Relaxed point defects in TaNaLi2O4 (C2/c)

Each is one defect in a periodic cell, named by the atoms that it adds and removes. Nearby atoms may have rearranged, and its site needn't be the most stable one. Unless it was free, the lattice is the bulk crystal's, which may come from another functional.

One Ta vacancy (Li32Na16O64Ta15, net moment 1 μB), relaxed in r2SCAN:
127
Lattice="-4.5825 0 -8.9626 8.6014 -8.6314 -0.0002 -21.7853 0 -8.9622" pbc="T T T"
O -17.654 -7.66 -17.099
O -22.042 -3.338 -17.065
O -20.063 -5.312 -16.872
O -24.394 -1.053 -16.857
Li -13.432 -7.554 -14.666
O -19.649 -3.021 -14.678
Ta -19.976 -1.144 -14.733
O -15.492 -7.317 -14.604
Ta -15.593 -5.428 -14.521
O -17.484 -5.341 -14.497
O -21.824 -1.119 -14.496
O -11.152 -7.73 -14.441
O -15.589 -3.323 -14.258
Li -17.699 -3.409 -14.113
O -19.588 -1.001 -12.674
Li -9.041 -5.464 -12.478
O -15.373 -5.307 -12.541
Li -21.964 -1.116 -12.452
Ta -10.983 -7.598 -12.378
Na -11.174 -3.364 -12.352
O -13.45 -3.304 -12.356
Na -15.492 -7.638 -12.331
O -9.119 -7.609 -12.33
Na -6.831 -7.616 -12.254
O -11.149 -5.694 -12.349
Li -17.63 -5.486 -12.332
Na -19.833 -3.279 -12.346
Ta -15.317 -3.178 -12.273
Li -13.231 -5.387 -12.229
O -15.485 -1.311 -12.248
Li -13.307 -0.997 -12.211
O -13.134 -7.725 -12.129
O -17.453 -3.394 -12.094
O -8.873 -3.424 -12.079
Li -17.519 -1.024 -12.075
O -11.198 -7.753 -10.391
Li -11.23 -1.137 -10.387
O -2.568 -7.683 -10.336
Li -11.087 -5.396 -10.268
O -15.51 -3.378 -10.287
O -6.932 -3.406 -10.334
O -4.586 -5.672 -10.175
Li -2.582 -5.379 -10.228
Li -6.787 -1.049 -10.219
O -13.194 -0.928 -10.237
Na -8.849 -7.641 -10.052
Na -0.283 -7.635 -10.113
Ta -13.283 -7.521 -10.137
O -13.154 -5.624 -10.128
Na -4.601 -3.35 -10.1
Ta -17.644 -3.204 -10.099
Na -13.168 -3.189 -10.05
Ta -9.005 -3.198 -10.105
O -17.546 -1.324 -10.125
O -8.898 -1.318 -10.129
Li -15.319 -5.409 -9.994
O -10.906 -3.274 -10.024
Li -19.642 -1.108 -9.961
Li -15.234 -1.031 -9.954
O -6.556 -7.613 -9.927
Ta -4.643 -7.647 -9.902
Li -6.593 -5.501 -9.949
O -9.042 -5.31 -9.809
O -8.826 -3.316 -8.09
Li 1.865 -7.567 -7.972
O -4.396 -7.534 -8.037
Li -10.772 -3.342 -7.983
Li -2.451 -3.234 -7.96
Li -6.668 -7.663 -7.923
Ta -0.17 -5.451 -7.868
O -6.903 -5.336 -7.889
Na -4.592 -5.265 -7.914
Ta -4.498 -1.128 -7.864
Na -17.598 -0.999 -7.864
Na -8.851 -0.982 -7.855
O -8.934 -7.329 -7.764
Li -2.434 -7.329 -7.772
O -0.29 -7.331 -7.83
Ta -8.77 -5.459 -7.849
Na -13.201 -5.442 -7.809
Li -15.552 -3.144 -7.751
O -4.599 -3.011 -7.815
Li -11.015 -7.602 -7.696
Li -6.701 -3.258 -7.717
O -2.253 -5.267 -7.617
O -10.892 -5.196 -7.561
O -11.487 -1.464 -7.606
O -15.365 -1.048 -7.645
O -6.563 -0.925 -7.599
O -12.73 -1.681 -7.221
Li -4.458 -7.468 -6.013
O -13.041 -1.059 -6.024
O -0.321 -5.235 -5.874
O -4.622 -0.938 -5.862
O -8.928 -5.253 -5.839
O -2.292 -7.328 -5.685
Li -4.51 -3.279 -5.748
O -6.598 -3.009 -5.651
Li -0.154 -7.564 -5.57
Ta -2.41 -5.451 -5.599
O -4.295 -5.367 -5.613
Na -6.58 -5.343 -5.627
Na 1.999 -5.306 -5.613
Ta -6.703 -1.116 -5.569
O -8.584 -1.042 -5.577
Na -2.331 -1.013 -5.598
Li -0.25 -3.253 -5.476
Li -8.702 -3.219 -5.461
Na -10.8 -0.946 -5.479
O 1.951 -7.647 -5.376
Li 4.136 -7.552 -5.424
O -2.398 -3.337 -5.361
O -2.218 -5.31 -3.625
O -6.485 -0.991 -3.588
O 4.005 -7.582 -3.421
Ta 2.074 -7.448 -3.363
O -0.314 -3.253 -3.425
Ta -2.192 -3.207 -3.365
O 2.071 -5.571 -3.322
O -2.322 -1.32 -3.315
Li -4.403 -0.98 -3.258
O 0.077 -7.586 -3.237
Li -0.107 -5.508 -3.149
O 6.614 -7.581 -1.098
O 2.265 -3.281 -1.091
O 4.214 -5.301 -0.895
O -0.115 -0.995 -0.9
